Relaxed structures from a DFT study of one Ar atom in amorphous SiOₓ with x = 1.75 (modelled as Si40O70)

They can include metastable forms, forms that only their symmetry keeps from distorting, and reference structures, such as a clean host or a free molecule. Many lattices were held, and may come from another functional. Learned potentials proposed many of the starting structures, and made any amorphous part.

A cell of the film (70 O and 40 Si atoms), relaxed in r2SCAN+rVV10:
110
Lattice="11.5851 -0.0568 -0.227 -0.0569 11.7447 0.1426 -0.2268 0.1419 12.2614" pbc="T T T"
Si 4.266 2.936 -0.045
Si 6.394 4.804 0.01
O 3.616 4.363 0.391
Si 9.381 4.52 0.356
O 2.722 6.897 0.433
Si 2.462 8.487 0.369
O 10.248 5.853 0.631
O 7.334 7.956 0.566
Si 2.38 5.34 0.689
O 5.025 11.333 0.739
O 10.815 8.412 0.759
O 3.902 1.834 1.094
O 6.077 5.208 1.547
Si 10.464 7.114 1.634
Si 4.365 0.443 1.782
O 9.03 3.795 1.751
O 2.026 9.023 1.837
O 1.957 5.123 2.223
Si 7.574 7.827 2.164
O 9.118 7.403 2.472
O 3.047 11.346 2.529
Si 6.311 6.077 2.895
O 0.05 6.805 2.917
O 7.231 9.246 2.879
O 5.323 0.787 3.042
O 11.339 4.139 3.05
Si 2.761 9.829 3.019
Si 9.82 3.568 3.142
Si 0.809 5.418 3.305
O 4.19 9.078 3.283
O 9.946 1.962 3.378
O 4.848 6.485 3.528
O 7.163 5.33 4.053
Si 4.561 7.869 4.321
O 1.907 9.724 4.401
Si 7.001 9.419 4.474
Si 5.738 0.515 4.584
Si 8.452 4.553 4.729
O 9.622 11.4 4.749
Si 10.154 1.183 4.776
O 1.471 5.538 4.768
O 6.567 10.923 4.777
O 5.939 8.335 5.038
O 6.623 1.743 5.137
O 8.385 9.131 5.245
O 0.124 1.265 5.417
O 3.364 7.768 5.395
O 4.458 0.255 5.536
Si 7.767 2.654 5.838
Si 2.297 8.936 5.789
O 9.224 1.892 5.912
Si 9.245 10.328 5.892
O 1.774 3.233 6.056
Si 1.329 4.788 6.196
O 11.339 4.748 6.395
Si 9.859 5.453 6.447
Si 1.14 1.821 6.533
O 10.177 7.053 6.464
O 1.046 8.212 6.501
O 10.592 9.699 6.48
O 2.296 0.76 6.843
O 3.01 9.997 6.788
Si 11.156 8.262 6.927
O 8.381 11.066 7.042
Si 3.529 11.53 6.979
O 7.295 3.027 7.346
O 2.324 5.494 7.258
O 9.104 4.959 7.818
O 0.287 2.043 7.881
O 6.404 0.085 8.423
Si 7.598 10.819 8.418
Si 7.922 4.03 8.457
O 11.198 8.269 8.537
O 7.019 9.292 8.458
Si 3.023 5.515 8.718
O 4.422 6.343 8.748
Si 4.825 0.146 8.837
O 6.723 4.967 9
O 3.371 4.006 9.19
O 4.491 1.679 9.258
Si 0.495 2.474 9.408
O 0.409 4.083 9.524
O 8.756 7.61 9.53
O 8.519 3.08 9.615
Si 5.84 6.214 9.566
Si 7.21 8.157 9.64
O 8.669 11.054 9.605
O 1.945 6.169 9.753
Si 10.348 7.744 9.822
O 10.865 1.802 10.022
O 1.923 1.941 9.959
Si 3.412 2.614 10.023
O 10.896 6.242 10.114
O 4.521 10.988 10.322
Si 0.647 5.415 10.397
Si 9.528 2.42 10.681
O 5.468 5.889 11.139
Si 9.004 11.297 11.175
O 8.889 1.118 11.408
O 10.485 10.682 11.462
O 1.032 9.065 11.638
Si 10.998 9.133 11.554
O 9.949 3.6 11.704
Si 6.848 9.262 11.707
Si 4.787 10.351 11.812
O 0.963 5.053 11.939
O 7.748 5.053 11.937
O 7.93 10.456 12.036
O 5.645 3.408 12.128
O 3.589 9.311 12.114

A cell of the film with one added Ar (1 Ar, 70 O and 40 Si atoms), relaxed in r2SCAN+rVV10:
111
Lattice="11.5851 -0.0568 -0.227 -0.0569 11.7447 0.1426 -0.2268 0.1419 12.2614" pbc="T T T"
Si 4.266 2.939 -0.044
Si 6.391 4.808 0.012
Si 9.379 4.516 0.347
O 3.616 4.365 0.39
O 2.706 6.895 0.443
Si 2.458 8.487 0.376
O 10.246 5.846 0.634
O 7.338 7.961 0.571
Si 2.374 5.335 0.689
O 5.02 11.334 0.731
O 10.819 8.403 0.761
O 3.914 1.839 1.1
Ar 0.64 1.532 1.228
O 6.076 5.209 1.55
Si 10.464 7.107 1.637
O 9.04 3.769 1.733
Si 4.371 0.443 1.78
O 2.023 9.028 1.842
O 1.95 5.107 2.221
Si 7.576 7.829 2.168
O 9.119 7.402 2.475
O 3.053 11.351 2.531
Si 6.31 6.081 2.896
O 0.049 6.795 2.919
O 7.236 9.249 2.885
O 5.334 0.781 3.036
Si 2.762 9.834 3.021
Si 9.816 3.561 3.135
O 11.336 4.128 3.056
Si 0.807 5.407 3.305
O 4.19 9.082 3.283
O 9.93 1.958 3.387
O 4.847 6.488 3.527
O 7.163 5.336 4.055
Si 4.56 7.872 4.32
O 1.909 9.733 4.404
Si 7.001 9.421 4.48
Si 5.743 0.517 4.581
Si 8.455 4.558 4.721
Si 10.147 1.182 4.784
O 1.474 5.53 4.766
O 6.571 10.924 4.784
O 9.615 11.4 4.757
O 5.936 8.337 5.039
O 6.626 1.75 5.124
O 8.382 9.128 5.255
O 0.119 1.264 5.416
O 3.361 7.768 5.391
O 4.462 0.263 5.533
Si 7.766 2.66 5.831
Si 2.3 8.939 5.789
O 9.22 1.894 5.921
Si 9.243 10.327 5.899
O 1.778 3.226 6.05
Si 1.333 4.781 6.193
O 11.343 4.743 6.393
Si 9.864 5.45 6.444
Si 1.142 1.816 6.528
O 10.185 7.049 6.465
O 1.051 8.217 6.504
O 10.594 9.698 6.479
O 2.295 0.751 6.836
O 3.024 9.995 6.785
Si 11.159 8.262 6.928
Si 3.535 11.531 6.975
O 8.383 11.064 7.051
O 7.278 3.041 7.332
O 2.329 5.487 7.254
O 9.105 4.954 7.812
O 0.293 2.038 7.878
O 6.406 0.081 8.436
Si 7.918 4.029 8.45
Si 7.6 10.817 8.427
O 11.198 8.275 8.538
O 7.021 9.289 8.463
Si 3.027 5.506 8.715
O 4.426 6.335 8.746
Si 4.824 0.14 8.84
O 6.731 4.97 9.006
O 3.373 3.996 9.185
O 4.49 1.669 9.27
Si 0.496 2.47 9.405
O 0.409 4.079 9.519
O 8.759 7.608 9.533
O 8.511 3.061 9.594
Si 5.842 6.214 9.568
Si 7.213 8.156 9.646
O 8.672 11.049 9.613
O 1.949 6.161 9.75
Si 10.351 7.744 9.822
O 10.86 1.796 10.01
O 1.92 1.937 9.964
Si 3.411 2.609 10.028
O 10.902 6.243 10.109
O 4.511 10.972 10.317
Si 0.649 5.411 10.392
Si 9.524 2.418 10.666
O 5.464 5.892 11.141
Si 9.004 11.298 11.183
O 8.892 1.122 11.41
O 10.481 10.679 11.474
O 1.033 9.071 11.642
Si 10.998 9.131 11.558
O 9.942 3.616 11.67
Si 6.849 9.265 11.711
Si 4.783 10.344 11.81
O 0.962 5.046 11.934
O 7.744 5.058 11.94
O 7.923 10.465 12.044
O 5.645 3.411 12.127
O 3.591 9.301 12.122

A cell of the film with one added Ar (1 Ar, 70 O and 40 Si atoms), relaxed in r2SCAN+rVV10:
111
Lattice="11.5851 -0.0568 -0.227 -0.0569 11.7447 0.1426 -0.2268 0.1419 12.2614" pbc="T T T"
Si 6.395 4.801 0.001
O 3.613 4.37 0.388
Si 9.378 4.51 0.362
Si 2.457 8.491 0.377
O 2.712 6.901 0.456
O 10.235 5.848 0.641
O 7.348 7.957 0.556
Si 2.378 5.342 0.706
O 5.024 11.336 0.745
O 10.822 8.403 0.751
O 3.896 1.839 1.088
O 6.078 5.218 1.533
Si 10.467 7.113 1.636
Si 4.363 0.453 1.782
O 9.026 3.783 1.756
O 2.014 9.04 1.838
O 1.97 5.118 2.244
Si 7.584 7.834 2.155
O 9.128 7.426 2.478
O 3.043 11.361 2.529
Si 6.317 6.086 2.88
O 0.055 6.801 2.915
O 7.228 9.251 2.867
O 5.318 0.805 3.043
O 11.341 4.136 3.048
Si 2.756 9.844 3.016
Si 9.825 3.561 3.143
Si 0.811 5.416 3.313
O 4.185 9.091 3.276
O 9.963 1.955 3.375
O 4.85 6.501 3.501
O 7.172 5.332 4.031
Si 4.557 7.877 4.306
O 1.906 9.742 4.4
Si 6.997 9.418 4.463
Si 5.745 0.521 4.58
Si 8.45 4.555 4.722
O 9.624 11.396 4.743
Si 10.17 1.174 4.772
O 1.457 5.541 4.783
O 6.551 10.915 4.763
O 5.937 8.331 5.026
O 6.663 1.726 5.124
O 8.38 9.132 5.235
O 0.139 1.245 5.421
O 3.359 7.774 5.381
O 4.471 0.285 5.547
Si 7.79 2.646 5.836
Si 2.3 8.949 5.784
O 9.252 1.895 5.908
Ar 4.765 4.25 5.871
Si 9.236 10.33 5.888
O 1.754 3.24 6.068
Si 1.301 4.792 6.21
O 11.31 4.738 6.394
Si 9.842 5.464 6.44
O 10.181 7.059 6.446
Si 1.139 1.819 6.542
O 1.046 8.236 6.499
O 10.576 9.704 6.496
O 3.028 10.007 6.776
O 2.308 0.77 6.855
Si 11.155 8.267 6.925
O 8.359 11.073 7.026
Si 3.541 11.541 6.983
O 2.266 5.515 7.288
O 7.329 2.999 7.352
O 9.085 4.983 7.813
O 0.284 2.036 7.89
O 7.027 9.282 8.446
Si 7.602 10.812 8.414
O 6.41 0.073 8.452
Si 7.925 4.028 8.455
O 11.2 8.251 8.534
Si 3.007 5.513 8.729
O 4.41 6.336 8.743
Si 4.828 0.144 8.848
O 6.706 4.947 8.984
O 3.362 3.996 9.168
O 4.502 1.679 9.267
Si 0.5 2.466 9.416
O 0.415 4.074 9.544
O 8.756 7.602 9.532
O 8.539 3.097 9.618
Si 5.835 6.203 9.551
Si 7.207 8.147 9.63
O 8.691 11.038 9.587
O 1.952 6.157 9.792
Si 10.348 7.735 9.821
O 10.872 1.792 10.034
O 1.929 1.929 9.959
Si 3.414 2.614 10.02
O 10.894 6.234 10.121
O 4.506 10.986 10.331
Si 0.645 5.407 10.42
Si 9.534 2.417 10.684
O 5.471 5.883 11.126
Si 9.008 11.291 11.16
O 8.882 1.111 11.392
Si 11.002 9.129 11.549
O 10.486 10.677 11.462
O 1.036 9.065 11.634
O 9.955 3.588 11.718
Si 6.843 9.259 11.697
Si 4.783 10.351 11.819
O 7.75 5.037 11.931
O 0.95 5.055 11.967
O 7.924 10.455 12.014
O 5.64 3.407 12.127
O 3.591 9.307 12.129
Si 4.034 3.085 12.212

A cell of the film with one added Ar (1 Ar, 70 O and 40 Si atoms), relaxed in r2SCAN+rVV10:
111
Lattice="11.5851 -0.0568 -0.227 -0.0569 11.7447 0.1426 -0.2268 0.1419 12.2614" pbc="T T T"
Si 4.273 2.94 -0.041
Si 6.398 4.795 0.02
Si 9.386 4.492 0.35
O 3.632 4.366 0.409
Si 2.445 8.476 0.393
O 2.741 6.894 0.476
O 10.252 5.821 0.642
O 7.348 7.951 0.558
Si 2.393 5.335 0.712
O 5.014 11.326 0.738
O 10.755 8.397 0.765
O 3.889 1.83 1.082
O 6.077 5.203 1.554
Si 10.448 7.088 1.639
O 9.047 3.744 1.735
Si 4.359 0.446 1.776
O 2.008 9.035 1.85
O 1.964 5.107 2.243
Si 7.573 7.812 2.157
O 9.103 7.354 2.486
O 3.041 11.359 2.534
Si 6.301 6.078 2.9
O 0.054 6.805 2.905
O 7.251 9.24 2.86
O 5.326 0.804 3.025
Si 2.754 9.843 3.024
Si 9.825 3.557 3.138
O 11.34 4.14 3.063
Si 0.809 5.422 3.31
O 4.183 9.089 3.276
O 9.959 1.956 3.395
O 4.843 6.497 3.536
O 7.154 5.332 4.059
Si 4.562 7.888 4.32
O 1.905 9.743 4.409
Si 7.021 9.428 4.452
Si 5.769 0.522 4.557
Si 8.453 4.556 4.713
O 6.617 10.944 4.723
Si 10.173 1.184 4.795
O 1.459 5.576 4.775
O 9.649 11.399 4.772
O 5.943 8.363 5.024
O 6.644 1.755 5.11
O 8.397 9.132 5.234
O 0.144 1.272 5.429
O 3.37 7.789 5.4
O 4.511 0.232 5.525
Si 7.781 2.66 5.828
Si 2.301 8.956 5.795
O 9.236 1.895 5.926
Si 9.244 10.328 5.904
O 1.788 3.266 6.02
Si 1.326 4.81 6.194
O 11.336 4.745 6.397
Si 9.858 5.454 6.427
O 10.182 7.052 6.407
Si 1.18 1.85 6.514
O 1.049 8.239 6.511
O 10.573 9.696 6.527
O 2.362 0.811 6.789
O 3.024 10.017 6.784
Si 11.149 8.248 6.923
O 8.354 11.066 7.034
Si 3.564 11.545 6.965
O 7.288 3.042 7.327
O 2.311 5.514 7.267
O 9.094 4.98 7.8
O 0.352 2.071 7.876
Si 7.918 4.041 8.441
Si 7.598 10.811 8.424
O 6.417 0.087 8.465
O 11.178 8.183 8.528
O 7.011 9.286 8.459
Si 3.011 5.523 8.726
Si 4.83 0.149 8.845
O 4.412 6.348 8.761
O 6.718 4.968 8.994
O 3.367 4.009 9.177
O 4.483 1.678 9.268
Ar 1.1 10.855 9.269
Si 0.508 2.49 9.411
O 0.397 4.094 9.538
O 8.734 7.585 9.533
O 8.523 3.084 9.589
Si 5.832 6.209 9.571
Si 7.193 8.15 9.641
O 8.694 11.024 9.592
O 1.936 6.172 9.768
Si 10.324 7.715 9.828
O 10.862 1.792 9.985
O 1.923 1.976 10.007
Si 3.419 2.63 10.032
O 10.879 6.227 10.163
O 4.507 10.981 10.321
Si 0.643 5.417 10.42
Si 9.529 2.413 10.651
O 5.47 5.874 11.144
Si 8.996 11.287 11.167
O 8.886 1.114 11.378
O 10.467 10.663 11.486
Si 10.963 9.108 11.566
O 9.954 3.588 11.679
O 0.993 8.999 11.672
Si 6.832 9.257 11.705
Si 4.765 10.343 11.812
O 7.751 5.038 11.945
O 0.978 5.053 11.958
O 7.894 10.472 12.018
O 5.654 3.397 12.145
O 3.548 9.323 12.108

A cell of the film with one added Ar (1 Ar, 70 O and 40 Si atoms), relaxed in r2SCAN+rVV10:
111
Lattice="11.5851 -0.0568 -0.227 -0.0569 11.7447 0.1426 -0.2268 0.1419 12.2614" pbc="T T T"
Si 6.412 4.81 0
Si 9.394 4.519 0.349
O 3.636 4.36 0.394
O 2.714 6.885 0.422
Si 2.48 8.478 0.36
O 10.263 5.848 0.634
O 7.357 7.962 0.558
Si 2.388 5.326 0.678
O 10.846 8.404 0.746
O 5.027 11.321 0.708
O 3.935 1.831 1.084
O 6.098 5.216 1.536
Si 10.486 7.115 1.63
O 9.037 3.786 1.739
Si 4.387 0.431 1.761
O 2.058 9.016 1.83
O 1.954 5.11 2.208
Si 7.6 7.837 2.155
O 9.146 7.428 2.469
O 3.053 11.359 2.507
Si 6.333 6.09 2.88
O 0.066 6.802 2.918
O 7.248 9.251 2.875
O 5.364 0.741 3.014
O 11.342 4.133 3.047
Si 2.778 9.843 3.008
Si 9.824 3.563 3.133
Si 0.816 5.409 3.298
O 4.217 9.117 3.286
O 9.953 1.957 3.368
O 4.867 6.522 3.489
O 7.17 5.339 4.048
Ar 4.159 3.53 4.057
Si 4.58 7.89 4.305
O 1.918 9.736 4.386
Si 7.024 9.414 4.472
Si 5.762 0.502 4.566
Si 8.456 4.556 4.718
O 9.634 11.394 4.736
Si 10.165 1.177 4.765
O 1.484 5.522 4.759
O 6.595 10.914 4.789
O 5.958 8.333 5.035
O 6.65 1.73 5.115
O 8.41 9.121 5.238
O 0.135 1.257 5.407
O 3.377 7.773 5.369
O 4.474 0.255 5.512
Si 7.78 2.65 5.824
Si 2.31 8.94 5.77
O 9.24 1.893 5.902
Si 9.264 10.324 5.883
O 1.766 3.228 6.073
Si 1.336 4.787 6.194
O 11.348 4.758 6.392
Si 9.866 5.459 6.435
Si 1.145 1.808 6.531
O 10.187 7.058 6.451
O 1.061 8.211 6.48
O 10.613 9.702 6.474
O 2.315 0.757 6.825
O 3.028 9.996 6.77
Si 11.174 8.261 6.914
O 8.4 11.063 7.032
Si 3.549 11.53 6.958
O 2.343 5.494 7.244
O 7.306 3.022 7.332
O 9.11 4.963 7.804
O 0.292 2.005 7.884
O 6.423 0.069 8.42
Si 7.938 4.022 8.445
O 7.048 9.28 8.445
Si 7.62 10.81 8.408
O 11.225 8.26 8.523
Si 3.048 5.504 8.702
O 4.447 6.333 8.732
Si 4.842 0.134 8.823
O 6.74 4.951 9
O 3.398 3.992 9.164
O 4.516 1.664 9.261
Si 0.516 2.46 9.402
O 0.429 4.071 9.498
O 8.785 7.6 9.522
O 8.551 3.069 9.593
Si 5.862 6.207 9.555
Si 7.238 8.146 9.628
O 8.693 11.046 9.593
O 1.972 6.152 9.743
Si 10.377 7.736 9.81
O 1.948 1.935 9.95
O 10.895 1.796 10.035
Si 3.437 2.609 10.013
O 10.926 6.235 10.104
O 4.522 10.961 10.295
Si 0.671 5.399 10.379
Si 9.549 2.416 10.673
O 5.483 5.892 11.128
Si 9.022 11.294 11.164
O 8.904 1.115 11.396
Si 11.023 9.131 11.542
O 10.5 10.676 11.456
O 1.058 9.077 11.63
O 9.961 3.6 11.694
Si 6.868 9.259 11.691
Si 4.799 10.333 11.787
O 0.985 5.022 11.919
O 7.766 5.058 11.925
O 7.941 10.459 12.022
O 5.666 3.412 12.119
O 3.617 9.279 12.1
Si 4.062 3.08 12.207

A cell of the film with one added Ar (1 Ar, 70 O and 40 Si atoms), relaxed in r2SCAN+rVV10:
111
Lattice="11.5851 -0.0568 -0.227 -0.0569 11.7447 0.1426 -0.2268 0.1419 12.2614" pbc="T T T"
Si 4.233 2.956 -0.036
Si 6.37 4.802 0.037
O 3.592 4.389 0.388
Si 9.366 4.507 0.375
Si 2.44 8.511 0.4
O 2.74 6.93 0.46
O 7.331 7.947 0.542
O 10.225 5.848 0.643
Si 2.376 5.379 0.715
O 10.775 8.421 0.741
O 5.009 11.371 0.809
O 3.821 1.854 1.084
O 6.04 5.221 1.567
Si 10.444 7.125 1.626
Si 4.286 0.485 1.812
O 9.037 3.779 1.773
Ar 7.946 0.593 1.861
O 1.963 9.035 1.861
Si 7.558 7.826 2.143
O 1.976 5.169 2.257
O 9.099 7.409 2.469
O 2.965 11.371 2.52
O 7.199 9.256 2.824
Si 6.285 6.1 2.908
O 0.049 6.853 2.9
Si 2.704 9.857 3.028
O 5.169 0.884 3.107
O 11.341 4.205 3.053
Si 9.839 3.606 3.166
Si 0.812 5.479 3.316
O 4.141 9.116 3.279
O 10.038 2.019 3.434
O 4.831 6.53 3.548
O 7.139 5.347 4.063
Si 4.534 7.923 4.326
Si 6.982 9.467 4.415
O 1.872 9.768 4.423
Si 5.711 0.556 4.595
Si 8.438 4.579 4.73
O 6.561 10.98 4.668
Si 10.184 1.209 4.816
O 1.449 5.607 4.79
O 9.623 11.441 4.75
O 5.917 8.407 5.019
O 6.623 1.771 5.131
O 8.371 9.175 5.176
O 3.35 7.829 5.417
O 0.147 1.239 5.481
O 4.501 0.24 5.615
Si 7.77 2.673 5.838
Si 2.265 8.983 5.81
O 9.229 1.914 5.935
Si 9.208 10.361 5.87
O 1.745 3.28 6.039
Si 1.303 4.834 6.204
O 11.314 4.79 6.409
Si 9.831 5.491 6.442
O 10.138 7.091 6.438
O 1.007 8.253 6.502
O 10.533 9.732 6.506
Si 1.16 1.862 6.561
O 2.953 10.043 6.827
O 2.348 0.844 6.89
Si 11.114 8.293 6.925
O 8.29 11.081 6.992
Si 3.531 11.552 7.037
O 7.286 3.05 7.341
O 2.294 5.529 7.278
O 9.072 5.01 7.813
O 0.303 2.096 7.903
O 7 9.278 8.439
Si 7.582 10.805 8.404
O 6.406 0.074 8.5
Si 7.912 4.053 8.452
O 11.16 8.271 8.532
Si 3.001 5.529 8.734
O 4.405 6.347 8.764
Si 4.825 0.16 8.895
O 6.703 4.961 9.015
O 3.345 4.011 9.177
O 4.509 1.705 9.285
Si 0.507 2.491 9.438
O 8.715 11.011 9.539
O 8.544 3.107 9.591
O 0.413 4.094 9.582
Si 5.822 6.208 9.58
O 8.724 7.617 9.561
Si 7.172 8.156 9.638
O 1.938 6.183 9.785
Si 10.32 7.752 9.825
O 10.877 1.803 10.037
O 1.931 1.94 9.978
Si 3.412 2.633 10.032
O 10.874 6.252 10.117
Si 0.634 5.442 10.431
O 4.497 11.031 10.393
Si 9.525 2.423 10.664
Si 9.011 11.283 11.113
O 5.454 5.879 11.152
O 8.858 1.103 11.327
O 10.492 10.694 11.444
Si 10.988 9.14 11.545
O 1.022 9.061 11.645
O 9.925 3.583 11.718
Si 6.816 9.267 11.701
Si 4.772 10.39 11.879
O 7.725 5.034 11.971
O 0.934 5.117 11.985
O 7.936 10.436 11.965
O 5.617 3.405 12.171
O 3.564 9.364 12.181

A cell of the film with one added Ar (1 Ar, 70 O and 40 Si atoms), relaxed in r2SCAN+rVV10:
111
Lattice="11.761 0.0238 -0.1017 0.0239 11.9247 -0.0263 -0.1014 -0.0263 11.8076" pbc="T T T"
Si 3.415 4.845 0.157
Si 7.548 3.26 0.284
Si 5.563 5.662 0.469
O 6.418 4.311 0.712
Si 1.794 10.816 0.719
O 10.607 0.645 0.808
Si 0.469 0.855 0.939
Si 9.68 11.262 1.011
O 9.85 7.324 1.054
O 11.035 3.837 1.165
O 1.476 7.41 1.447
O 7.923 2.309 1.522
O 2.676 5.088 1.59
O 5.676 6.544 1.825
O 10.6 10.194 1.792
O 8.349 11.652 1.835
Si 1.582 6.031 2.334
O 0.874 1.478 2.368
Si 11.443 4.704 2.507
Si 7.898 1.103 2.593
Si 9.598 7.125 2.653
Si 2.27 10.134 2.903
O 10.226 5.669 3.038
O 8.018 7.124 2.965
O 3.514 9.097 3.131
O 6.391 0.984 3.184
Si 6.487 6.679 3.212
Si 10.996 9.784 3.311
O 10.285 8.334 3.526
O 0.847 9.581 3.529
O 2.654 11.479 3.707
O 8.995 1.319 3.775
Si 0.431 1.985 3.839
O 0.027 3.569 3.758
O 2.074 6.447 3.823
O 6.482 5.239 3.963
O 5.718 7.827 4.056
O 10.517 11.031 4.267
Si 4.444 8.749 4.421
Si 10.348 0.751 4.498
Si 5.892 1.272 4.702
O 1.768 1.799 4.756
Si 2.768 0.542 4.99
O 4.292 1.125 4.956
O 6.395 2.772 5.05
O 4.931 10.127 5.108
Si 5.965 4.321 5.182
O 4.341 4.351 5.271
Si 2.387 6.784 5.378
O 3.498 7.972 5.479
O 6.617 0.136 5.626
O 10.22 1.131 6.08
O 1.032 7.272 6.137
Si 5.759 10.872 6.273
O 2.321 11.652 6.298
Si 3.342 4.976 6.409
Ar 10.32 4.758 6.546
O 6.582 4.95 6.553
O 2.152 4.015 6.897
O 6.581 9.748 7.061
O 0.787 2.002 7.282
Si 11.183 1.197 7.389
O 4.81 11.604 7.35
O 1.493 9.442 7.529
Si 0.894 7.949 7.599
Si 1.544 11.047 7.599
O 0.011 11.578 7.65
O 3.482 1.923 7.828
O 4.253 5.12 7.763
Si 2.071 2.751 7.879
O 11.099 7.943 7.924
Si 5.855 5.264 7.963
O 8.502 8.514 8.144
Si 4.732 0.986 8.307
O 6.105 1.822 8.275
O 6.051 6.772 8.471
Si 7.264 9.502 8.493
O 8.535 2.7 8.669
O 1.742 7.076 8.673
Si 9.943 8.53 8.865
O 2.253 11.453 9.004
O 6.416 4.269 9.104
O 7.843 10.906 9.085
Si 9.944 2.061 9.182
Si 7.016 2.769 9.215
O 10.314 10.066 9.253
O 1.767 3.075 9.434
O 6.279 8.95 9.662
O 4.548 0.441 9.824
Si 5.548 7.518 9.824
O 3.943 7.743 9.934
Si 9.223 11.066 9.918
O 9.64 0.673 9.972
Si 2.448 7.114 10.14
O 9.709 7.702 10.23
Si 3.019 0.185 10.303
O 10.601 3.093 10.258
O 2.586 5.597 10.726
Si 2.161 2.267 10.798
O 6.982 2.364 10.793
O 10.851 5.564 11.098
O 6.011 6.616 11.089
O 9.065 10.587 11.448
Si 10.305 4.102 11.492
Si 10.575 7.126 11.463
O 0.809 1.937 11.642
O 3.178 3.224 11.643
O 3.002 11.141 11.583
O 8.705 4.146 11.674
Si 0.95 7.961 11.757
O 0.883 9.59 11.77

A cell of the film with one added Ar (1 Ar, 70 O and 40 Si atoms), relaxed in r2SCAN+rVV10:
111
Lattice="11.761 0.0238 -0.1017 0.0239 11.9247 -0.0263 -0.1014 -0.0263 11.8076" pbc="T T T"
Si 3.393 4.864 0.083
Si 7.526 3.245 0.297
Si 5.542 5.655 0.468
O 6.389 4.299 0.695
Si 1.791 10.831 0.727
O 10.608 0.661 0.797
Si 0.469 0.871 0.949
O 9.855 7.335 1.048
Si 9.704 11.261 1.002
O 11.026 3.825 1.197
O 1.463 7.434 1.44
O 7.863 2.288 1.542
O 2.611 5.097 1.493
O 5.652 6.509 1.843
O 10.64 10.212 1.791
O 8.368 11.636 1.823
Si 1.572 6.042 2.308
O 0.861 1.477 2.388
Ar 4.09 2.629 2.454
Si 11.444 4.709 2.525
Si 7.913 1.074 2.604
Si 9.598 7.132 2.646
O 8.014 7.122 2.943
Si 2.284 10.143 2.908
O 10.225 5.678 3.043
O 3.538 9.114 3.123
Si 6.488 6.669 3.214
O 6.44 0.898 3.252
Si 11.018 9.787 3.311
O 10.286 8.344 3.514
O 0.868 9.577 3.539
O 9.041 1.318 3.749
O 2.675 11.485 3.716
O 0.048 3.582 3.781
O 2.123 6.433 3.786
Si 0.456 1.997 3.865
O 6.502 5.236 3.982
O 5.728 7.827 4.054
O 10.543 11.031 4.272
Si 4.46 8.758 4.417
Si 10.372 0.75 4.51
O 1.823 1.819 4.743
Si 5.931 1.242 4.754
Si 2.793 0.543 5.003
O 4.331 1.084 5.022
O 6.42 2.758 5.054
O 4.949 10.129 5.119
Si 5.988 4.309 5.196
O 4.364 4.333 5.284
Si 2.407 6.78 5.347
O 3.501 7.981 5.463
O 6.647 0.125 5.706
O 10.191 1.108 6.091
O 1.04 7.254 6.098
Si 5.756 10.861 6.31
O 2.307 11.668 6.303
Si 3.36 4.982 6.403
O 6.596 4.936 6.572
O 2.16 4.036 6.889
O 6.555 9.72 7.095
O 0.75 2.044 7.192
Si 11.17 1.224 7.385
O 4.796 11.591 7.38
O 1.438 9.455 7.461
Si 0.883 7.948 7.551
Si 1.534 11.05 7.598
O 0.02 11.623 7.697
O 3.444 1.915 7.824
Si 2.036 2.754 7.839
O 4.261 5.134 7.762
O 11.091 7.906 7.886
Si 5.863 5.266 7.976
O 8.504 8.496 8.134
Si 4.707 0.993 8.31
O 6.076 1.838 8.273
O 6.061 6.773 8.489
Si 7.276 9.488 8.507
O 1.759 7.125 8.637
O 8.522 2.685 8.677
Si 9.95 8.498 8.845
O 2.27 11.395 9.005
O 6.413 4.271 9.123
O 7.871 10.891 9.081
Si 9.938 2.062 9.19
Si 7.003 2.764 9.222
O 10.336 10.029 9.236
O 1.672 3.042 9.388
O 6.312 8.945 9.695
O 4.528 0.471 9.835
Si 5.555 7.526 9.837
O 9.674 0.65 9.949
O 3.954 7.783 9.926
Si 9.258 11.042 9.904
Si 2.454 7.156 10.107
O 9.718 7.665 10.208
Si 2.999 0.183 10.297
O 10.575 3.082 10.288
O 2.592 5.626 10.648
Si 2.123 2.269 10.753
O 6.98 2.349 10.797
O 10.849 5.548 11.13
O 6 6.624 11.108
O 9.107 10.573 11.438
O 3.171 3.257 11.515
Si 10.292 4.09 11.527
Si 10.579 7.119 11.457
O 3 11.167 11.597
O 0.814 1.967 11.668
O 8.693 4.131 11.718
Si 0.949 7.979 11.743
O 0.886 9.608 11.764
